Relaxed structures: amorphous La60Zr40 oxynitride with 5% N

A learned potential made each cell by melting and quenching, and DFT then relaxed it at 0 K.

A cell of the glass, with its volume free (La23N3O60Zr15), relaxed in r2SCAN+rVV10:
101
Lattice="11.6811 0 0 0 11.6811 0 0 0 11.6811" pbc="T T T"
O 10.806 6.441 0.033
O 10.442 11.375 0.578
Zr 3.262 6.111 0.738
La 10.969 8.678 0.745
O 7.498 10.815 0.732
O 4.424 7.674 0.906
Zr 8.278 3.314 1.002
O 1.408 9.615 1.348
O 4.615 10.7 1.338
Zr 3.067 2.758 1.43
La 6.342 8.912 1.43
Zr 11.56 5.469 1.607
O 1.455 1.555 1.769
O 7.218 4.835 1.785
O 1.854 6.649 2.025
O 1.439 4.133 2.134
O 9.987 4.284 2.132
O 4.736 1.79 2.224
O 4.041 4.768 2.27
O 7.79 2.044 2.396
La 8.971 11.425 2.494
O 10.713 7.015 2.666
O 10.565 9.838 2.846
O 10.655 1.592 2.915
La 2.968 8.765 2.932
La 0.71 11.319 3.033
O 7.939 8.461 3.058
Zr 4.87 11.567 3.206
La 8.586 6.096 3.37
O 5.295 9.436 3.424
La 5.763 3.61 3.492
Zr 0.444 2.899 3.614
Zr 2.662 5.17 3.803
O 2.622 2.94 3.925
N 3.167 11.302 4.211
O 6.48 0.169 4.431
O 0.788 5.05 4.412
O 3.351 7.043 4.42
O 1.189 9.318 4.52
La 8.973 2.295 4.622
O 0.851 1.267 4.797
O 7.647 4.199 4.817
La 10.735 8.556 4.818
O 9.594 11.48 5.012
O 4.315 4.787 5.141
La 6.826 9.176 5.086
O 10.929 3.213 5.313
Zr 2.785 1.356 5.37
O 4.8 2.181 5.405
O 9.701 6.367 5.418
O 6.627 6.889 5.451
Zr 4.594 6.734 6.084
O 4.81 8.751 6.432
La 2.511 9.807 6.41
Zr 6.034 0.987 6.531
La 11.457 5.347 6.536
O 8.05 1.52 6.654
O 2.472 2.798 6.836
La 7.889 5.492 6.948
O 7.009 10.74 6.928
Zr 9.014 11.198 6.871
O 1.774 0.205 7.009
Zr 4.332 3.713 7.005
N 9.581 9.266 7.001
O 2.931 6.421 7.216
O 0.464 7.864 7.213
O 4.411 11.601 7.223
La 11.675 1.86 7.299
O 5.481 5.443 7.561
O 10.078 3.659 7.886
N 5.754 2.534 7.984
O 9.758 6.511 8.265
O 9.97 0.495 8.421
La 5.435 9.966 8.529
Zr 10.489 8.314 8.554
Zr 1.874 7.322 8.711
O 3.112 8.959 8.7
O 0.71 5.475 8.835
La 3.037 1.191 9
La 8.125 2.322 8.955
O 3.565 3.813 8.956
O 1.003 2.591 9.337
O 7.756 4.683 9.301
O 7.04 0.106 9.615
O 0.544 8.523 9.882
Zr 1.89 4.327 10.027
La 5.569 4.38 9.982
La 10.206 4.928 9.97
O 4.302 11.098 10.086
O 1.338 0.021 10.26
O 9.468 8.877 10.306
O 2.608 6.446 10.492
La 9.02 11.039 10.483
La 2.42 9.919 10.907
O 9.538 2.703 11.09
O 6.765 2.82 11.297
O 3.441 1.774 11.395
La 0.096 1.6 11.462
O 0.465 4.149 11.469
La 5.611 0.678 11.583
O 3.429 4.273 11.563

A cell of the glass, with its volume free (La23N3O60Zr15), relaxed in r2SCAN+rVV10:
101
Lattice="11.6381 0 0 0 11.6381 0 0 0 11.6381" pbc="T T T"
O 2.82 2.788 0.012
O 7.527 3.968 0.093
Zr 2.512 4.816 0.147
La 5.171 11.092 0.143
La 11.163 6.816 0.366
Zr 7.723 6.066 0.47
N 9.35 1.571 0.604
O 0.523 4.519 0.623
La 9.499 10.784 0.55
Zr 1.417 9.916 0.655
O 2.484 6.801 0.771
O 2.393 0.015 0.972
Zr 7.324 2.242 1.069
O 11.183 9.07 1.173
O 7.32 10.373 1.176
O 8.902 7.051 1.718
O 4.771 9.101 1.791
O 9.903 4.059 1.918
N 6.11 6.16 1.854
La 3.169 2.069 2.132
O 5.685 2.884 2.123
O 3.296 4.57 2.083
O 4.749 0.305 2.392
Zr 10.073 1.934 2.421
O 0.211 6.463 2.594
O 1.993 9.413 2.612
O 0.596 2.366 2.655
Zr 0.238 4.436 2.744
La 7.025 8.718 2.773
O 10.543 0.04 2.852
Zr 5.229 4.697 3.007
O 8.139 1.796 3.106
La 2.636 6.97 3.245
Zr 3.801 10.301 3.27
La 11.069 8.847 3.503
La 8.745 5.337 3.732
La 6.064 1.486 4.243
O 8.772 9.556 4.154
O 4.134 2.833 4.349
O 1.606 4.839 4.278
O 10.627 4.234 4.404
O 6.717 4.318 4.412
O 5.817 10.515 4.369
La 0.889 0.891 4.617
O 4.259 5.611 4.645
O 9.872 7.125 4.613
O 3.835 8.734 4.742
O 2.933 11.45 4.693
O 1.147 7.709 4.814
La 9.291 11.605 5.115
O 6.579 7.749 5.229
O 0.031 10.441 5.196
Zr 2.992 4.124 5.558
La 11.554 5.982 5.725
Zr 5.447 9.344 5.894
O 10.8 1.567 6.018
O 7.362 0.905 6.096
O 2.006 2.38 6.099
La 1.854 9.38 6.182
La 6.135 5.583 6.317
La 8.774 8.308 6.327
O 8.508 5.773 6.527
O 4.442 3.974 7.248
N 1.908 5.236 7.153
O 4.135 10.296 7.199
O 11.525 8.089 7.309
O 9.345 10.628 7.256
La 3.887 1.173 7.502
La 0.089 3.011 7.521
O 6.754 9.221 7.524
O 10.887 5.353 8.14
La 8.01 0.844 8.25
O 2.601 7.989 8.346
O 5.9 1.7 8.402
O 1.564 10.703 8.365
Zr 8.82 5.557 8.549
O 6.745 5.501 8.627
O 2.417 2.636 8.741
Zr 3.021 4.523 8.671
Zr 0.884 6.86 8.654
O 8.782 7.692 8.687
La 10.982 9.937 8.838
O 8.574 3.429 8.995
Zr 3.342 9.797 9.1
Zr 7.305 8.873 9.448
O 11.297 2.035 9.505
O 3.72 0.11 9.698
La 6.129 3.562 9.73
O 1.55 5.375 9.953
O 5.29 9.326 9.98
O 8.476 10.414 9.959
O 0.135 8.02 10.101
La 1.646 1.1 10.444
O 4.169 5.122 10.417
O 9.36 5.733 10.719
La 10.121 3.454 10.935
O 6.949 7.491 10.979
O 0.115 10.944 11.023
O 2.871 9.311 11.061
O 6.375 1.392 11.248
La 4.559 7.522 11.582

A cell of the glass, with its volume free (La23N3O60Zr15), relaxed in r2SCAN+rVV10:
101
Lattice="11.572 0 0 0 11.572 0 0 0 11.572" pbc="T T T"
N 1.454 8.732 0.052
O 9.752 9.107 0.068
O 7.316 0.263 0.524
Zr 3.731 5.125 0.572
O 2.127 3.541 0.706
O 4.928 3.502 0.659
O 10.908 6.161 0.666
O 3.424 10.735 0.712
La 2.223 1.287 1.508
O 2.125 6.231 1.523
Zr 6.067 7.043 1.528
O 7.812 6.069 1.587
La 9.29 1.547 1.723
O 0.448 10.549 1.717
Zr 2.258 9.524 1.915
La 5.592 10.828 1.85
La 9.55 7.663 1.972
O 4.17 8.458 1.972
O 9.818 3.768 2.122
O 7.189 8.789 2.127
O 4.605 1.238 2.374
N 4.731 5.718 2.37
La 0.436 4.338 2.49
O 0.144 1.628 2.553
La 5.473 3.489 3.065
O 7.587 2.448 3.188
Zr 3.295 6.872 3.298
O 10.457 6.055 3.527
O 2.429 11.043 3.476
O 8.943 0.064 3.685
O 1.889 8.435 3.667
O 3.203 3.12 3.817
La 11.376 11.196 3.878
O 10.084 8.973 3.95
O 6.047 11.066 4.162
La 8.911 4.394 4.283
O 1.895 5.745 4.254
La 7.797 9.464 4.502
O 6.766 5.253 4.582
La 3.91 0.84 4.695
Zr 7.527 1.166 4.831
O 0.519 3.55 4.949
O 4.431 7.427 4.963
La 11.478 7.332 5.095
O 5.711 2.124 5.334
Zr 2.458 4.131 5.342
O 11.13 0.784 5.838
O 8.47 2.595 5.803
La 3.091 9.27 5.752
Zr 5.913 6.268 6.063
O 7.261 7.837 6.176
O 4.143 4.936 6.28
O 7.884 11.122 6.291
O 2.642 2.199 6.413
Zr 0.426 2.343 6.612
O 10.304 6.038 6.646
O 1.727 7.563 6.686
O 1.277 10.255 6.756
O 4.207 11.085 6.906
O 10.548 8.682 7.205
O 10.534 3.401 7.373
La 10.047 11.001 7.437
La 4.837 2.868 7.511
O 6.815 5.085 7.543
O 1.548 4.438 7.552
La 6.303 10.812 8.021
La 8.318 3.192 8.105
La 8.685 7.365 8.061
Zr 11.183 5.099 8.221
La 3.068 6.265 8.172
O 5.206 7.091 8.164
Zr 0.763 8.681 8.174
O 6.512 1.494 8.526
O 0.807 1.612 8.534
La 2.411 11.517 8.573
O 9.558 1.217 8.694
O 2.805 8.99 8.816
O 8.39 9.961 8.996
O 9.379 5.241 9.051
O 4.359 4.409 9.206
O 0.396 6.906 9.233
O 0.167 10.296 9.287
O 3.831 1.565 9.534
Zr 6.097 5.751 9.583
La 2.183 3.275 9.904
O 11.46 3.765 10.031
Zr 10.784 1.744 10.129
O 7.641 6.906 10.082
O 7.008 3.986 10.167
O 2.479 5.737 10.473
O 6.057 10.102 10.456
La 4.102 8.811 10.724
La 5.958 2.012 10.843
Zr 8.202 10.294 10.954
O 0.843 0.751 11.088
O 9.218 2.585 11.139
O 9.845 0.026 11.172
N 5.084 6.62 11.326
Zr 0.987 6.796 11.345
Zr 11.496 10.318 11.344
La 9.047 4.849 11.381

A cell of the glass, with its volume free (La21N3O57Zr15), relaxed in r2SCAN+rVV10:
96
Lattice="11.3241 0 0 0 11.3241 0 0 0 11.3241" pbc="T T T"
O 0.688 11.152 0.252
La 0.093 5.13 0.591
O 2.55 2.305 0.708
O 7.152 5.809 0.934
O 4.882 0.583 1.05
O 5.043 3.671 1.004
O 2.385 9.192 1.182
O 8.335 3.443 1.391
La 9.856 1.773 1.537
O 5.347 8.772 1.537
Zr 0.392 8.319 1.619
O 9.973 9.452 1.568
La 8.18 7.745 1.71
O 1.744 6.667 1.971
O 10.392 6.759 1.988
La 2.288 0.257 2.139
O 0.3 3.729 2.444
La 3.044 4.099 2.47
N 4.466 6.091 2.46
Zr 3.557 7.882 2.525
La 6.621 4.349 2.773
La 5.851 10.681 3.149
O 0.171 0.805 3.155
O 8.571 0.953 3.324
O 0.639 8.981 3.522
O 7.601 9.099 3.496
O 3.605 10.109 3.493
La 9.922 10.385 3.772
O 2.868 1.848 3.923
O 4.839 3.641 4.067
La 0.613 2.784 4.542
O 6.974 6.151 4.456
La 0.627 6.515 4.476
O 2.972 7.565 4.492
O 8.223 3.635 4.591
O 2.13 4.697 4.646
O 6.176 1.216 4.743
Zr 8.276 1.692 5.203
N 9.265 7.474 5.244
Zr 4.39 2.051 5.255
La 4.303 5.745 5.257
Zr 7.09 8.077 5.278
La 2.161 9.642 5.36
O 5.809 9.698 5.384
Zr 8.769 5.405 5.487
O 8.449 10.92 5.703
O 10.696 4.823 5.802
O 10.232 1.786 5.951
O 11.133 10.387 5.999
O 0.525 7.88 6.437
O 2.064 0.7 6.507
O 4.387 3.547 6.647
Zr 9.927 8.825 6.632
O 5.689 7.103 6.749
Zr 6.694 10.897 6.784
O 4.848 0.7 6.95
O 7.782 8.87 7.056
O 7.481 1.618 7.196
Zr 0.054 0.642 7.28
O 8.229 5.191 7.349
O 3.515 9.506 7.327
O 3.028 6.268 7.384
O 0.637 2.502 8.021
Zr 3.298 0.145 8.123
Zr 4.188 7.797 8.113
La 6.222 3.644 8.209
La 2.647 4 8.204
La 10.254 4.045 8.334
O 10.007 8.306 8.551
La 0.858 7.147 8.681
O 9.958 0.5 8.763
O 6.983 10.745 8.809
O 1.295 10.825 8.844
La 7.753 7.274 8.911
O 3.175 1.824 9.315
Zr 7.999 1.12 9.373
O 8.365 3.156 9.356
O 0.863 4.974 9.438
O 5.6 7.898 9.607
N 2.841 7.806 9.748
O 4.259 4.221 9.76
O 6.725 5.266 9.769
O 6.108 1.897 9.89
O 3.833 10.597 9.961
La 0.992 1.69 10.336
O 9.53 5.711 10.324
Zr 2.166 9.53 10.505
La 9.942 9.939 10.477
O 0.358 8.343 10.841
O 7.997 8.663 10.895
La 5.905 10.003 10.911
O 10.566 3.128 10.969
Zr 8.174 4.459 10.994
Zr 4.481 2.179 11.122
O 8.485 0.442 11.187
La 4.96 6.008 11.193

A cell of the glass, with its volume free (La23N3O60Zr15), relaxed in r2SCAN+rVV10:
101
Lattice="11.6131 0 0 0 11.6131 0 0 0 11.6131" pbc="T T T"
Zr 11.284 9.903 0.026
La 8.605 4.831 0.108
La 8.097 8.485 0.21
La 4.343 7.414 0.726
Zr 2.744 4.183 0.99
O 7.292 3.234 1.07
O 0.52 4.269 1.21
La 0.127 1.561 1.3
O 10.209 8.85 1.392
O 7.779 10.485 1.448
O 4.428 3.013 1.473
O 8.703 6.552 1.586
O 6.315 8.117 1.745
O 0.228 10.894 1.846
O 9.403 0.996 1.915
O 2.829 5.875 1.936
O 3.563 0.18 1.973
La 5.634 10.314 2.393
O 3.602 8.888 2.542
La 10.871 6.878 2.646
O 2.152 2.914 2.7
Zr 4.069 1.893 3.135
La 9.679 10.688 3.097
La 8.594 2.697 3.267
La 1.99 10.429 3.383
O 5.885 1.073 3.513
O 11.064 2.152 3.551
Zr 0.51 3.896 3.585
O 10.167 4.638 3.575
La 7.263 7.201 3.63
O 0.761 8.368 3.587
La 2.918 7.063 3.953
O 7.622 4.862 4.505
O 0.866 5.764 4.482
O 9.568 7.182 4.592
O 6.515 9.675 4.568
O 8.788 0.695 4.658
N 5.296 6.636 4.722
O 2.986 0.8 4.759
O 4.203 3.211 4.799
O 11.401 10.744 4.971
O 2.797 9.317 5.392
N 0.911 3.378 5.539
Zr 9.375 5.258 5.539
La 6.683 0.303 5.557
La 10.864 1.339 5.768
Zr 2.613 2.526 5.93
La 5.728 4.703 5.874
La 0.259 8.676 5.907
O 9.437 3.253 6.037
O 2.702 6.623 6.263
La 4.969 8.255 6.317
Zr 1.259 5.351 6.556
O 10.879 5.816 6.965
La 3.068 10.914 7.02
O 1.739 1.221 7.313
O 6.701 1.992 7.349
O 8.037 5.411 7.271
O 2.762 4.036 7.432
O 5.407 11.142 7.371
O 10.231 8.502 7.556
O 5.335 6.162 7.729
O 9.655 0.588 7.892
O 6.676 8.531 7.997
O 1.1 9.94 7.957
La 8.517 3.08 8.243
O 1.165 6.807 8.422
O 3.694 8.96 8.431
La 8.576 9.915 8.365
Zr 7.073 6.526 8.806
Zr 10.675 6.998 8.814
La 11.605 0.254 9.004
Zr 5.818 0.979 9.041
O 0.116 2.644 9.214
La 3.653 5.62 9.239
La 2.587 2.364 9.283
O 3.768 0.232 9.367
O 4.782 2.994 9.431
Zr 1.822 8.613 9.46
O 8.749 7.409 9.609
Zr 5.382 9.438 9.57
N 6.822 10.882 9.771
O 10.326 5.246 9.922
O 7.308 2.131 10.038
O 7.023 4.887 10.038
O 11.55 8.208 10.319
O 6.002 7.644 10.39
O 2.939 7.37 10.542
O 9.524 10.051 10.49
O 2.023 4.317 10.591
Zr 11.589 3.963 10.685
O 1.644 10.235 10.824
O 10.938 0.296 11.154
O 5.214 1.139 11.338
Zr 5.691 3.196 11.349
O 2.107 1.564 11.44
Zr 3.487 0.005 11.482
La 8.397 0.602 11.467
O 4.468 4.952 11.456
O 4.545 9.833 11.457
O 10.092 2.97 11.575

A cell of the glass, with its volume free (La22N4O57Zr15), relaxed in r2SCAN+rVV10:
98
Lattice="11.4788 0 0 0 11.4788 0 0 0 11.4788" pbc="T T T"
O 10.967 2.113 0.124
O 11.145 6.599 0.059
Zr 1.657 7.128 0.061
O 10.806 10.198 0.124
Zr 1.502 10.287 0.215
O 8.308 7.556 0.253
O 5.915 6.001 0.485
La 4.114 4.342 0.591
O 3.313 11.148 0.702
La 5.23 8.412 0.807
La 11.444 4.415 0.943
O 8.984 4.539 0.975
Zr 10.27 0.501 1.09
La 6.726 0.902 1.172
La 10.172 8.336 1.537
O 6.657 10.096 1.506
O 2.077 3.202 1.574
Zr 7.663 6.081 1.604
O 1.119 8.712 1.575
O 0.926 0.257 1.651
Zr 2.827 1.335 1.894
O 4.721 1.995 1.876
O 1.616 5.953 1.981
O 8.986 1.686 2.337
O 3.832 7.537 2.404
O 6.653 7.558 2.708
O 9.946 10.713 2.912
O 6.889 4.671 3.046
O 9.313 6.523 2.963
O 4.059 4.362 3.194
Zr 2.016 7.642 3.212
La 9.136 3.873 3.401
O 0.017 4.091 3.505
Zr 2.067 4.46 3.636
O 6.84 0.504 3.667
O 2.546 1.124 3.815
La 5.698 2.718 3.89
La 6.701 9.631 3.894
La 5.175 6.321 4.051
La 0.726 11.039 4.055
Zr 8.93 0.695 4.205
O 0.079 7.622 4.242
O 2.439 9.397 4.177
N 2.514 6.282 4.756
O 10.762 1.265 4.873
Zr 9.703 6.866 4.997
O 8.07 2.383 5.167
O 8.153 8.114 5.213
O 8.879 5.087 5.364
O 5.065 8.488 5.399
O 2.098 3.59 5.452
O 8.415 10.768 5.593
O 4.61 11.275 5.613
Zr 3.399 9.731 5.934
O 5.217 2.973 6.085
Zr 1.083 6.958 6.125
La 11.366 3.239 6.17
La 3.01 1.566 6.348
O 5.852 5.955 6.286
O 1.764 11.013 6.278
O 11.064 5.684 6.486
La 6.547 0.636 6.747
O 10.535 8.251 6.671
La 7.415 4.167 6.931
Zr 8.694 9.19 6.97
O 1.909 8.524 7.078
La 3.939 4.846 7.29
Zr 5.782 8.018 7.322
O 6.805 9.964 7.609
N 1.139 2.187 7.729
O 1.933 6.046 7.818
O 4.075 9.283 7.912
O 7.747 7.611 8.032
O 4.6 1.08 8.205
La 0.395 10.096 8.18
O 7.429 2.143 8.402
N 4.689 6.786 8.507
O 9.578 10.19 8.497
O 5.635 4.215 8.777
Zr 2.872 7.595 8.86
O 8.617 4.908 8.955
La 10.768 6.13 9.071
Zr 5.625 2.329 9.59
O 0.837 8.094 9.635
La 6.735 6.175 9.78
La 4.23 10.756 9.753
La 1.414 2.368 9.894
O 11.191 4.153 9.949
O 1.627 11.213 9.884
O 5.955 8.828 10.136
La 7.89 10.026 10.205
O 6.12 0.326 10.397
La 8.926 2.976 10.379
O 3.76 2.564 10.516
N 2.742 5.792 10.643
O 2.974 8.749 10.871
O 6.67 2.993 11.202
O 8.706 0.538 11.296
